Relaxed point defects in FeMgRh2 (Fm-3m)

Each is one defect in a periodic cell, named by the atoms that it adds and removes. Nearby atoms may have rearranged, and its site needn't be the most stable one. Unless it was free, the lattice is the bulk crystal's, which may come from another functional.

One interstitial H atom (Fe8HMg8Rh16, net moment 35.2 μB), relaxed in r2SCAN with the lattice free:
33
Lattice="6.0538 0 -6.0538 -6.0644 -6.0802 -0.0106 -0.0106 6.0802 -6.0644" pbc="T T T"
Rh 1.537 1.507 -10.616
Rh 4.57 4.558 -10.62
Fe -3.011 0 -9.111
Mg 0.008 0 -9.094
Fe 0.033 3.025 -9.124
Mg 3.033 3.062 -9.12
Rh -1.497 -1.527 -7.597
Rh 1.542 -1.522 -7.594
Rh -1.497 1.526 -7.597
Rh 1.542 1.521 -7.594
Rh 4.564 1.626 -7.589
Rh 1.534 4.558 -7.584
Fe -3.024 -3.026 -6.066
Mg 0.038 -3.024 -6.062
Mg -2.994 0 -6.091
Fe 0.02 0 -6.08
Mg 3.054 0 -6.074
Fe -3.024 3.025 -6.066
Mg 0.038 3.023 -6.062
Fe -5.982 0 -6.028
Rh -1.484 -4.558 -4.566
Rh -4.517 -1.507 -4.563
Rh -1.494 -1.522 -4.558
Rh 1.542 -1.51 -4.558
Rh -1.494 1.521 -4.558
Rh 1.542 1.509 -4.558
Mg -3.02 -3.063 -3.066
Fe -6.02 -3.026 -3.07
Fe -3.023 0 -3.069
Mg 0.026 0 -3.046
Rh -4.52 -4.558 -1.53
Rh -1.49 -1.627 -1.536
H -1.246 0 -1.292
